Relaxed structures from a DFT study of one added water molecule (whole or as two hydroxyls) in amorphous In-Zn oxide (In:Zn = 1:1)

They can include metastable forms and reference structures, such as a clean host or a free molecule. Learned potentials proposed many of the starting structures, and made any amorphous part.

A periodic cell (H2In36O91Zn36), relaxed in r2SCAN:
165
Lattice="12.6765 0 0 0 12.6765 0 0 0 12.6765" pbc="T T T"
O 12.589 1.595 0.122
O 11.855 4.925 0.061
Zn 12.542 10.923 0.102
O 11.538 9.179 0.163
O 8.597 5.118 0.348
Zn 1.801 1.728 0.536
Zn 7.061 10.283 0.797
In 1.078 5.287 0.864
O 0.906 7.445 0.919
O 5.669 6.648 0.962
In 4.383 5.016 1.068
Zn 10.311 5.174 1.207
Zn 7.65 6.453 1.448
O 3.51 9.792 1.413
O 9.707 0.333 1.577
Zn 11.633 0.984 1.663
Zn 2.469 8.192 1.733
O 8.9 9.71 1.733
O 2.231 0.277 1.753
O 4.841 1.201 1.773
Zn 11.951 8.123 1.806
O 12.228 11.708 1.829
In 3.981 11.871 1.791
O 7.424 2.335 1.87
O 1.899 3.236 1.861
O 10.529 3.18 1.878
O 6.135 11.328 2.111
O 10.504 6.837 2.189
Zn 6.655 0.6 2.295
O 3.398 6.533 2.521
In 10.321 11.112 2.477
Zn 9.194 1.894 2.614
Zn 5.283 7.511 2.634
Zn 3.538 2.428 2.662
H 10.801 3.509 2.798
O 4.86 3.97 2.82
O 0.48 5.447 2.811
Zn 1.008 12.373 3.011
O 8.343 4.956 3.138
H 9.138 4.413 3.182
O 7.308 7.334 3.193
In 9.242 8.297 3.324
O 11.237 9.291 3.291
In 0.452 3.402 3.437
Zn 6.885 3.57 3.356
O 12.461 1.395 3.502
O 1.691 8.583 3.559
Zn 11.366 6.059 3.834
O 4.992 8.876 3.893
Zn 3.21 9.715 3.925
O 11.192 4.109 4.112
In 1.879 6.451 4.123
In 6.404 10.514 4.054
O 3.821 11.607 4.084
O 6.724 0.06 4.273
O 8.557 2.507 4.348
O 10.221 12.064 4.347
Zn 4.562 4.968 4.44
Zn 0.163 9.557 4.359
O 3.383 1.949 4.528
O 8.306 9.778 4.622
O 0.759 11.436 4.667
In 4.877 0.682 4.989
O 6.346 4.588 4.999
In 7.864 6.086 4.989
O 9.809 6.997 4.95
O 1.47 4.254 5.07
O 0.005 6.708 5.15
In 11.883 0.351 5.314
O 3.692 6.326 5.446
In 8.058 1.037 5.683
In 10.043 3.495 5.682
In 9.596 10.853 5.921
In 4.786 8.221 5.96
O 2.989 9.444 5.999
In 2.439 11.558 6.045
O 5.995 10.063 6.075
O 1.119 0.906 6.241
In 2.219 2.695 6.16
Zn 11.139 7.741 6.209
O 12.578 9.095 6.241
O 10.238 1.523 6.294
O 6.76 7.349 6.331
Zn 0.294 5.255 6.413
O 6.275 1.943 6.453
O 8.63 4.728 6.601
Zn 7.727 8.989 6.664
Zn 6.751 3.921 6.817
Zn 1.623 8.291 6.819
O 4.344 12.532 6.864
O 3.908 3.48 7.017
O 11.107 11.874 7.04
O 8.132 12.069 6.959
O 11.439 4.295 7.088
O 9.63 9.118 7.109
O 1.672 6.239 7.442
Zn 12.23 10.413 7.53
In 3.693 5.498 7.635
In 6.092 11.318 7.669
O 1.311 11.369 7.819
In 4.799 1.813 7.979
Zn 9.889 5.49 8.013
O 4.474 7.535 7.987
O 1.283 2.977 8.13
O 5.854 5.034 8.141
O 11.396 6.968 8.062
In 9.865 0.565 8.221
In 0.992 0.726 8.361
In 6.544 7.095 8.51
O 8.434 2.059 8.62
O 6.757 9.439 8.636
O 1.71 8.61 8.783
In 12.058 3.394 8.873
O 8.596 6.757 8.905
Zn 0.527 7.026 8.857
O 3.027 1.279 8.975
In 10.133 8.278 9.107
O 11.713 1.285 9.152
Zn 3.618 8.63 9.307
O 11.797 9.901 9.376
O 6.086 12.199 9.515
O 10.542 4.569 9.743
Zn 7.179 1.156 9.848
O 3.491 4.894 9.759
In 1.231 10.39 9.789
O 5.471 2.319 9.872
O 9.051 12.349 9.934
Zn 9.207 3.149 9.972
O 3.441 10.557 9.96
In 2.371 3.155 10.121
In 5.66 4.42 10.236
Zn 10.476 11.017 10.236
O 1.197 12.494 10.345
O 9.145 9.555 10.38
In 7.244 10.568 10.433
O 6.264 6.485 10.532
In 3.35 12.625 10.518
O 0.392 3.422 10.716
O 7.74 4.192 10.654
O 0.707 6.682 10.752
Zn 11.625 5.764 10.981
Zn 2.709 6.329 10.975
Zn 12.302 0.716 11.067
In 8.414 6.185 11.059
O 10.322 7.192 11.078
O 3.756 7.934 11.18
O 3.066 1.895 11.71
O 9.764 2.363 11.769
O 11.168 11.98 11.76
O 7.177 1.281 11.885
Zn 0.393 8.25 11.876
O 5.906 9.659 11.949
O 1.355 9.982 11.867
Zn 5.804 7.704 11.952
In 3.744 9.922 12.002
In 9.208 0.285 12.108
Zn 11.567 3.106 12.148
O 8.236 11.125 12.236
In 5.106 1.626 12.344
O 4.315 12.121 12.281
O 5.552 3.742 12.415
In 9.538 8.95 12.39
O 2.775 5.081 12.453
O 7.911 7.703 12.55
In 7.778 3.243 12.611

A periodic cell (H2In36O91Zn36), relaxed in HSE06:
165
Lattice="12.6765 0 0 0 12.6765 0 0 0 12.6765" pbc="T T T"
O 12.588 1.593 0.116
O 11.855 4.928 0.069
O 11.52 9.165 0.146
Zn 12.524 10.913 0.094
O 8.58 5.111 0.352
Zn 1.8 1.725 0.55
Zn 7.059 10.317 0.785
In 1.065 5.302 0.878
O 0.904 7.451 0.929
O 5.663 6.657 0.958
In 4.393 5.027 1.066
Zn 10.293 5.16 1.22
Zn 7.644 6.468 1.429
O 3.513 9.799 1.382
O 9.703 0.325 1.573
O 2.225 0.24 1.732
Zn 11.633 0.966 1.653
Zn 2.471 8.202 1.741
O 8.915 9.709 1.718
O 4.826 1.199 1.752
Zn 11.93 8.121 1.792
O 12.22 11.694 1.827
In 3.977 11.868 1.778
O 7.42 2.341 1.87
O 1.898 3.219 1.882
O 10.538 3.178 1.891
O 6.127 11.325 2.125
O 10.504 6.827 2.201
Zn 6.628 0.614 2.308
O 3.411 6.547 2.537
In 10.322 11.107 2.474
Zn 9.191 1.901 2.603
Zn 5.291 7.511 2.645
Zn 3.555 2.446 2.678
H 10.806 3.502 2.804
O 4.868 3.991 2.809
O 0.502 5.438 2.823
Zn 1 12.372 3.007
O 8.382 4.951 3.17
O 7.328 7.325 3.185
H 9.167 4.407 3.257
In 9.248 8.303 3.321
O 11.236 9.288 3.283
In 0.452 3.397 3.442
Zn 6.908 3.588 3.36
O 12.461 1.394 3.507
O 1.707 8.589 3.57
Zn 11.367 6.057 3.85
O 5.01 8.883 3.906
Zn 3.227 9.716 3.949
O 11.194 4.104 4.121
In 1.885 6.463 4.116
In 6.416 10.517 4.059
O 3.797 11.618 4.086
O 6.703 0.068 4.284
O 10.252 12.036 4.342
O 8.561 2.495 4.357
Zn 4.569 4.974 4.444
Zn 0.163 9.56 4.355
O 3.417 1.965 4.546
O 8.31 9.791 4.607
O 0.768 11.438 4.671
In 4.857 0.652 5.001
O 6.354 4.611 4.996
In 7.879 6.094 4.99
O 9.807 7.019 4.951
O 1.465 4.225 5.074
O 0.024 6.706 5.149
In 11.887 0.343 5.309
O 3.683 6.332 5.446
In 8.03 1.057 5.694
In 10.056 3.485 5.69
In 9.584 10.868 5.915
In 4.795 8.221 5.966
O 3.005 9.449 6.011
O 5.998 10.07 6.074
In 2.427 11.548 6.054
O 1.126 0.901 6.242
In 2.221 2.684 6.16
Zn 11.143 7.751 6.213
O 12.581 9.099 6.238
O 10.239 1.518 6.282
O 6.764 7.35 6.33
Zn 0.31 5.248 6.406
O 6.264 1.951 6.471
O 8.646 4.725 6.588
Zn 7.727 8.99 6.681
Zn 6.754 3.934 6.811
Zn 1.625 8.297 6.816
O 8.126 12.079 6.933
O 4.343 12.526 6.872
O 3.883 3.479 7.042
O 11.097 11.879 7.029
O 11.451 4.287 7.092
O 9.629 9.144 7.11
O 1.675 6.232 7.458
Zn 12.215 10.415 7.528
In 3.686 5.498 7.646
In 6.107 11.316 7.661
O 1.302 11.373 7.819
In 4.783 1.815 7.977
Zn 9.896 5.485 8.019
O 4.476 7.53 7.981
O 1.284 2.953 8.13
O 5.842 5.035 8.141
O 11.382 6.981 8.066
In 9.878 0.578 8.211
In 0.996 0.724 8.355
In 6.539 7.081 8.504
O 8.457 2.06 8.625
O 6.762 9.431 8.627
O 1.706 8.62 8.777
In 12.069 3.387 8.868
O 8.586 6.758 8.9
Zn 0.52 7.038 8.856
O 3.029 1.265 8.988
O 11.723 1.289 9.134
In 10.113 8.278 9.103
Zn 3.608 8.631 9.302
O 11.795 9.897 9.372
O 6.138 12.174 9.497
O 10.558 4.552 9.737
Zn 7.187 1.15 9.84
O 5.482 2.321 9.847
O 3.489 4.874 9.771
In 1.223 10.389 9.781
O 9.088 12.366 9.923
Zn 9.21 3.147 9.993
O 3.425 10.57 9.97
In 2.368 3.139 10.107
In 5.664 4.411 10.227
Zn 10.477 11.015 10.238
O 1.18 12.49 10.332
O 9.144 9.554 10.383
In 7.242 10.552 10.426
O 6.261 6.475 10.52
In 3.3 12.627 10.546
O 0.4 3.411 10.702
O 7.737 4.197 10.662
O 0.699 6.682 10.748
Zn 11.616 5.764 10.986
Zn 2.703 6.317 10.985
Zn 12.293 0.718 11.058
In 8.401 6.183 11.054
O 10.297 7.18 11.064
O 3.75 7.937 11.17
O 3.065 1.898 11.705
O 9.759 2.359 11.784
O 1.342 9.984 11.848
O 11.163 11.985 11.761
O 7.168 1.295 11.884
Zn 5.797 7.7 11.938
Zn 0.401 8.249 11.881
O 5.909 9.659 11.934
In 3.755 9.922 11.985
In 9.209 0.287 12.101
Zn 11.574 3.109 12.156
O 8.224 11.143 12.212
In 5.101 1.629 12.335
O 4.312 12.127 12.269
O 5.54 3.74 12.404
In 9.532 8.939 12.38
O 2.768 5.114 12.497
O 7.912 7.7 12.529
In 7.763 3.243 12.609

A periodic cell (H2In36O91Zn36), relaxed in r2SCAN:
165
Lattice="12.6765 0 0 0 12.6765 0 0 0 12.6765" pbc="T T T"
O 0.024 1.557 0.013
Zn 12.522 10.996 0.112
O 11.75 4.897 0.155
O 11.635 9.229 0.175
O 8.581 5.28 0.315
Zn 1.871 1.789 0.423
Zn 7.082 9.921 0.709
In 1.03 5.266 0.865
O 0.941 7.438 0.896
O 5.595 6.592 0.955
In 4.322 4.913 1.148
Zn 10.258 5.452 1.244
Zn 7.559 6.581 1.345
O 3.424 9.814 1.441
O 9.051 0.223 1.731
Zn 11.904 1.042 1.734
Zn 2.504 8.136 1.741
O 9.011 9.726 1.69
O 1.689 3.254 1.821
In 4.169 11.813 1.822
O 2.516 0.527 1.894
O 5.372 0.961 1.921
O 10.999 2.734 1.917
O 7.706 2.917 1.909
Zn 12.106 8.271 1.869
O 12.243 11.836 1.86
O 6.201 10.934 2.1
Zn 7.131 0.074 2.169
O 10.608 7.056 2.198
O 3.363 6.452 2.504
In 10.299 11.213 2.495
Zn 9.339 2.02 2.618
H 8.543 4.175 2.574
Zn 5.225 7.358 2.69
Zn 3.174 2.328 2.774
O 0.389 5.517 2.808
O 4.615 3.757 2.93
O 9.049 4.917 3.007
Zn 1.202 12.484 3.07
O 7.39 7.214 3.168
In 0.052 3.444 3.294
In 9.294 8.358 3.319
O 11.285 9.431 3.318
Zn 6.586 3.344 3.353
H 9.899 4.502 3.505
O 1.675 8.513 3.552
O 0.002 1.355 3.686
Zn 11.438 6.229 3.881
O 4.961 8.724 3.929
Zn 3.193 9.654 3.916
O 3.966 11.483 4.027
In 1.893 6.351 4.125
In 6.367 10.37 4.09
O 11.042 4.303 4.246
O 6.832 12.565 4.244
O 8.59 2.507 4.372
Zn 0.216 9.577 4.392
O 10.209 12.096 4.398
O 3.33 1.753 4.591
O 0.912 11.416 4.637
O 8.317 9.733 4.654
In 4.965 0.594 4.814
Zn 4.471 4.565 4.796
O 6.429 4.571 4.848
O 1.309 4.188 4.964
In 7.913 6.089 4.963
O 9.827 7.056 4.955
O 0.081 6.763 5.236
In 11.92 0.308 5.368
O 3.681 6.242 5.46
In 8.116 0.957 5.596
In 10.025 3.464 5.797
In 4.745 8.146 5.979
O 2.962 9.401 5.999
In 9.594 10.832 5.954
In 2.08 2.661 6.064
O 5.969 9.989 6.116
In 2.498 11.535 6.094
O 1.12 0.833 6.312
O 10.271 1.496 6.327
O 6.305 1.972 6.284
O 6.764 7.31 6.319
Zn 11.111 7.778 6.27
O 12.525 9.146 6.261
Zn 0.272 5.221 6.404
O 8.632 4.787 6.614
O 3.889 3.585 6.659
Zn 7.708 8.965 6.692
Zn 6.822 3.92 6.766
Zn 1.551 8.26 6.802
O 4.406 12.526 6.766
O 8.12 12.067 6.979
O 11.095 11.854 7.074
O 11.44 4.291 7.171
O 9.602 9.119 7.166
O 1.629 6.207 7.487
In 3.642 5.5 7.638
Zn 12.239 10.423 7.603
In 4.765 1.899 7.742
In 6.098 11.326 7.66
O 1.332 11.357 7.844
O 4.46 7.519 8.017
O 1.33 2.972 8.1
O 5.835 5.015 8.062
Zn 9.913 5.512 8.075
O 11.363 7.011 8.115
In 9.871 0.582 8.251
In 1.046 0.732 8.408
In 6.529 7.06 8.484
O 8.454 2.089 8.63
O 6.771 9.462 8.649
O 1.656 8.627 8.784
O 3.109 1.296 8.906
O 8.583 6.798 8.933
Zn 0.502 7.024 8.891
In 12.131 3.424 8.957
O 11.739 1.303 9.184
In 10.116 8.336 9.164
Zn 3.561 8.606 9.317
O 11.779 9.963 9.453
O 5.95 12.216 9.533
O 5.51 2.389 9.598
O 3.516 4.879 9.737
Zn 7.111 1.193 9.797
O 10.543 4.565 9.78
In 1.258 10.445 9.81
O 9.005 12.368 9.945
Zn 9.221 3.15 10.011
O 3.456 10.537 9.954
In 2.434 3.119 10.132
In 5.657 4.394 10.188
Zn 10.43 11.062 10.303
O 1.299 12.543 10.361
In 3.636 12.622 10.393
O 6.223 6.477 10.521
O 9.139 9.58 10.5
In 7.155 10.532 10.468
O 7.738 4.247 10.631
O 0.519 3.59 10.73
O 0.655 6.68 10.784
Zn 12.297 0.68 11.039
Zn 11.617 5.693 11.04
Zn 2.634 6.246 10.986
In 8.355 6.267 11.052
O 10.306 7.175 11.141
O 3.607 7.904 11.197
O 3.22 1.875 11.687
O 7.122 1.384 11.838
O 9.682 2.36 11.839
Zn 5.544 7.627 11.905
Zn 0.453 8.278 11.874
O 5.764 9.56 11.875
O 1.358 10.048 11.889
O 11.074 12.042 11.855
In 3.651 9.943 12.027
In 9.056 0.293 12.134
O 7.944 11.234 12.255
O 4.314 12.115 12.319
O 5.513 3.714 12.447
In 9.665 8.862 12.441
O 2.754 5.031 12.479
In 5.156 1.563 12.577
Zn 11.389 3.013 12.555
In 7.744 3.353 12.567
O 7.835 7.896 12.58

A periodic cell (H2In36O91Zn36), relaxed in HSE06:
165
Lattice="12.6765 0 0 0 12.6765 0 0 0 12.6765" pbc="T T T"
O 0.013 1.577 0.011
Zn 12.508 10.985 0.108
O 11.754 4.899 0.167
O 11.614 9.219 0.161
O 8.57 5.282 0.308
Zn 1.857 1.815 0.439
Zn 7.09 9.938 0.692
In 1.023 5.276 0.89
O 0.936 7.443 0.914
O 5.589 6.596 0.96
In 4.327 4.922 1.143
Zn 10.245 5.469 1.236
Zn 7.551 6.59 1.337
O 3.43 9.823 1.405
O 9.05 0.209 1.727
Zn 11.925 1.032 1.739
O 9.036 9.717 1.684
O 1.681 3.257 1.839
Zn 2.5 8.153 1.757
In 4.179 11.815 1.802
O 2.528 0.532 1.897
O 5.377 0.952 1.859
O 7.716 2.937 1.907
Zn 12.077 8.268 1.856
O 12.248 11.825 1.862
O 11.004 2.71 1.951
O 6.213 10.929 2.099
Zn 7.124 0.072 2.168
O 10.604 7.047 2.223
O 3.367 6.46 2.515
In 10.31 11.201 2.489
Zn 9.327 2.001 2.624
H 8.556 4.158 2.559
Zn 5.222 7.346 2.71
Zn 3.185 2.329 2.776
O 0.403 5.509 2.828
O 4.618 3.773 2.915
O 9.063 4.894 2.995
Zn 1.218 12.485 3.081
O 7.408 7.199 3.174
In 0.059 3.439 3.313
Zn 6.582 3.362 3.341
In 9.296 8.361 3.322
O 11.292 9.424 3.315
H 9.887 4.488 3.49
O 1.705 8.519 3.575
O 0.019 1.351 3.699
Zn 11.434 6.215 3.9
O 4.976 8.723 3.947
Zn 3.211 9.668 3.954
O 4.01 11.48 3.983
In 1.899 6.361 4.122
In 6.365 10.38 4.085
O 11.057 4.29 4.259
O 6.809 12.585 4.252
O 8.586 2.498 4.386
Zn 0.224 9.582 4.387
O 10.262 12.066 4.384
O 3.366 1.78 4.601
O 8.317 9.748 4.641
O 0.965 11.404 4.645
In 4.939 0.557 4.838
Zn 4.471 4.56 4.805
O 6.431 4.579 4.849
O 1.319 4.167 4.972
In 7.913 6.093 4.973
O 9.817 7.065 4.96
O 0.099 6.761 5.237
In 11.922 0.315 5.367
O 3.678 6.242 5.464
In 8.072 0.985 5.616
In 10.032 3.462 5.797
In 9.586 10.856 5.938
In 4.758 8.147 5.986
O 2.982 9.412 6.026
In 2.088 2.647 6.064
O 5.975 9.998 6.107
In 2.475 11.517 6.151
O 1.125 0.825 6.315
O 10.277 1.5 6.313
O 6.282 1.968 6.316
O 6.768 7.312 6.322
Zn 11.114 7.789 6.27
O 12.534 9.149 6.258
Zn 0.288 5.212 6.398
O 8.638 4.779 6.6
O 3.879 3.576 6.693
Zn 7.72 8.963 6.678
Zn 6.817 3.928 6.769
Zn 1.553 8.255 6.796
O 4.378 12.508 6.774
O 8.122 12.076 6.949
O 11.089 11.867 7.061
O 11.446 4.29 7.173
O 9.611 9.148 7.154
O 1.637 6.198 7.502
In 3.645 5.502 7.643
Zn 12.208 10.42 7.599
In 6.121 11.31 7.65
In 4.746 1.88 7.76
O 1.299 11.367 7.869
O 4.461 7.519 8.009
O 1.33 2.949 8.085
O 5.831 5.03 8.064
Zn 9.917 5.505 8.08
O 11.35 7.022 8.116
In 9.887 0.604 8.237
In 1.025 0.741 8.405
In 6.527 7.069 8.486
O 8.476 2.097 8.629
O 6.777 9.428 8.636
O 1.65 8.633 8.775
O 3.095 1.281 8.928
In 12.146 3.436 8.949
O 8.576 6.793 8.932
Zn 0.495 7.032 8.889
O 11.745 1.326 9.175
In 10.094 8.331 9.152
Zn 3.547 8.611 9.31
O 11.772 9.952 9.449
O 6.055 12.178 9.495
O 5.516 2.393 9.584
O 3.528 4.87 9.741
Zn 7.122 1.185 9.777
O 10.557 4.551 9.777
In 1.231 10.427 9.807
O 9.072 12.403 9.937
Zn 9.225 3.147 10.033
O 3.425 10.559 9.964
In 2.443 3.12 10.106
In 5.669 4.391 10.172
Zn 10.432 11.059 10.307
O 1.252 12.538 10.36
O 6.229 6.471 10.514
O 9.137 9.577 10.481
In 7.148 10.513 10.451
In 3.464 12.632 10.469
O 7.735 4.248 10.641
O 0.552 3.606 10.694
O 0.648 6.684 10.781
Zn 12.262 0.706 11.041
Zn 11.611 5.691 11.048
Zn 2.626 6.237 10.995
In 8.347 6.265 11.05
O 10.284 7.169 11.136
O 3.609 7.903 11.183
O 3.204 1.886 11.687
O 7.124 1.389 11.826
O 9.667 2.356 11.863
Zn 5.547 7.624 11.898
Zn 0.454 8.273 11.888
O 5.766 9.562 11.854
O 1.347 10.044 11.874
O 11.073 12.044 11.862
In 3.659 9.934 12.008
In 9.052 0.289 12.123
O 7.963 11.224 12.219
O 4.293 12.117 12.302
O 5.504 3.709 12.439
In 9.652 8.866 12.419
In 5.158 1.559 12.536
O 2.744 5.059 12.517
Zn 11.351 3.015 12.618
In 7.728 3.353 12.569
O 7.835 7.902 12.573
